Relaxed structures from a DFT study of Sn on Hf's site in HfSiO4 (I41/amd)

They can include metastable forms and reference structures, such as a clean host or a free molecule. Learned potentials proposed many of the starting structures, and made any amorphous part.

A periodic cell (Hf29O120Si30Sn, charge -2), relaxed in HSEsol:
180
Lattice="9.8199 3.2733 8.8908 3.2733 -9.8199 -8.8908 -3.2733 9.8199 -8.8908" pbc="T T T"
O -0.004 1.194 -15.902
O 1.2 -3.272 -14.407
O 1.201 0 -13.749
Hf 3.267 -0.001 -13.336
Si 0 3.257 -13.331
O 3.272 -2.058 -12.985
O 3.294 2.077 -12.914
O -0.002 4.473 -12.264
O 0.009 2.061 -12.24
Si 3.273 -3.273 -11.905
Si 3.281 3.295 -11.855
O 2.066 0.032 -11.46
O 4.476 0.023 -11.455
O -2.068 6.54 -11.427
O 1.953 -3.272 -11.01
O 4.593 -3.275 -11.01
O 2.067 3.329 -10.794
O 4.494 3.336 -10.793
Si 3.275 -6.647 -10.375
Si 3.271 0.1 -10.375
Hf 0.016 3.271 -10.378
Hf 6.546 3.273 -10.374
O 6.566 -1.193 -9.982
O 0.012 1.211 -9.951
O 6.53 1.212 -9.96
O -0.002 5.338 -9.96
O 3.268 -7.902 -9.373
O 3.278 1.356 -9.373
O 3.284 5.368 -9.289
O 3.282 -5.541 -9.238
O 3.264 -1.005 -9.238
Sn 3.273 -3.273 -8.89
Si 0.001 -0.005 -8.888
Si 6.541 -0.002 -8.893
Hf 3.282 3.317 -8.883
Si 0 6.547 -8.89
O 5.541 -3.264 -8.543
O 1.222 3.283 -8.481
O 5.344 3.289 -8.48
O 7.749 3.258 -8.48
O 5.353 -6.566 -7.798
O 1.192 0.019 -7.798
O 5.352 0.02 -7.801
O 7.757 -0.012 -7.829
O -1.209 6.548 -7.821
O 1.208 6.545 -7.821
Hf 3.274 -6.536 -7.401
Si 6.646 -3.271 -7.406
Hf 3.272 -0.011 -7.401
Si 0.017 3.267 -7.41
Si 6.546 3.273 -7.406
Hf 3.275 6.563 -7.403
O 9.81 2.05 -6.983
O 3.276 2.08 -7.011
O 3.282 4.497 -6.983
O 3.271 -4.593 -6.77
O 3.275 -1.953 -6.77
O 0.006 4.479 -6.353
O -0.007 8.614 -6.353
O 6.569 -4.476 -6.325
O 6.579 -2.067 -6.321
O -0.002 2.065 -6.332
O 6.561 2.068 -6.334
O 6.532 4.478 -6.334
Hf 6.542 -6.54 -5.922
Si 3.273 -3.273 -5.876
Hf 0.004 -0.007 -5.922
Hf 6.541 0 -5.927
Si 3.279 3.272 -5.929
Si 9.813 3.275 -5.929
Hf 0 6.546 -5.932
Hf 6.551 6.547 -5.927
O 4.498 -6.614 -5.485
O 8.608 -0.01 -5.54
O 2.048 0.067 -5.485
O 4.499 0.071 -5.482
O 2.073 6.545 -5.516
O 8.594 6.476 -5.482
O 4.485 6.556 -5.54
O 8.623 -3.295 -4.867
O 2.071 3.273 -4.859
O 4.486 3.251 -4.857
O 8.606 3.296 -4.857
O 2.057 -3.274 -4.796
O 4.488 -3.273 -4.796
O 2.055 9.819 -4.844
Si 9.804 -0.001 -4.45
Si 3.289 6.547 -4.45
Hf 6.546 -3.268 -4.445
Si 3.272 0.016 -4.44
Hf 0.005 3.274 -4.445
Hf 6.546 3.273 -4.445
O 0 5.331 -4.094
O 6.546 -5.329 -4.045
O 6.546 -1.202 -4.031
O -0.021 1.196 -4.023
O 6.569 1.213 -4.033
O 6.524 5.333 -4.033
O 6.546 7.748 -4.031
O 9.835 -5.339 -3.374
O 3.275 -1.2 -3.374
O 9.752 -1.225 -3.405
O 9.749 1.226 -3.408
O 3.344 5.321 -3.408
O 3.34 7.772 -3.405
O 3.263 1.212 -3.35
Hf 3.273 -3.273 -2.958
Hf 9.826 -3.269 -2.968
Si 6.548 0.006 -2.961
Hf 3.273 3.278 -2.963
Hf 9.82 3.268 -2.963
Si 6.545 6.54 -2.961
Hf 3.266 9.815 -2.968
O 7.754 -3.275 -2.558
O 11.89 -3.296 -2.565
O 1.206 3.241 -2.569
O 5.341 3.259 -2.555
O 7.751 3.288 -2.555
O 5.338 9.822 -2.558
O 5.341 -3.267 -2.536
O 1.205 -0.056 -1.903
O 5.323 0.009 -1.907
O 7.74 0.003 -1.879
O 5.353 6.543 -1.879
O 7.77 6.537 -1.907
Si 6.553 -3.256 -1.48
Hf 3.257 0.003 -1.487
Hf 9.83 -0.001 -1.489
Si 6.546 3.273 -1.483
Hf 3.262 6.548 -1.489
Si 6.54 9.802 -1.48
O 9.836 -4.486 -1.069
O 3.274 -2.065 -1.069
O 9.8 -2.081 -1.092
O 3.261 2.062 -1.06
O 9.8 2.079 -1.089
O 3.293 4.468 -1.089
O 6.536 -2.051 -0.409
O 6.531 2.07 -0.41
O 6.562 4.476 -0.41
O 6.556 8.597 -0.409
O 6.535 10.998 -0.399
Si 9.824 -3.272 -0.002
Hf 6.503 0.009 -0.006
Si 3.271 3.278 0.003
Hf 6.59 6.538 -0.006
Hf 6.537 13.05 0.007
O 10.825 -0.01 0.348
O 2.05 -0.01 0.41
O 4.451 0.011 0.4
O 8.641 6.535 0.4
O 8.464 0.005 0.483
O 4.629 6.541 0.483
O 8.609 -3.262 1.061
O 11.014 -3.293 1.09
O 4.485 3.289 1.07
O 8.607 3.257 1.07
Si 3.255 0.006 1.481
Si 9.72 -0.002 1.485
Hf 6.546 3.273 1.484
Hf 6.544 9.804 1.488
O 6.491 -1.206 1.904
O 6.484 1.221 1.904
O 6.609 5.326 1.904
O 6.602 7.752 1.904
O 9.787 -1.207 2.57
O 3.275 1.208 2.559
O 9.797 1.202 2.566
Si 6.524 0.008 2.965
Si 6.568 6.539 2.965
O 5.339 3.289 3.375
O 7.754 3.257 3.375
O 7.742 0.021 4.024
O 7.764 6.547 4.046
Hf 9.82 -0.006 4.446
Si 6.546 3.273 4.446
O 9.82 2.055 4.845
O 6.531 2.066 5.517
Si 9.812 3.251 5.927
O 8.599 3.211 6.988
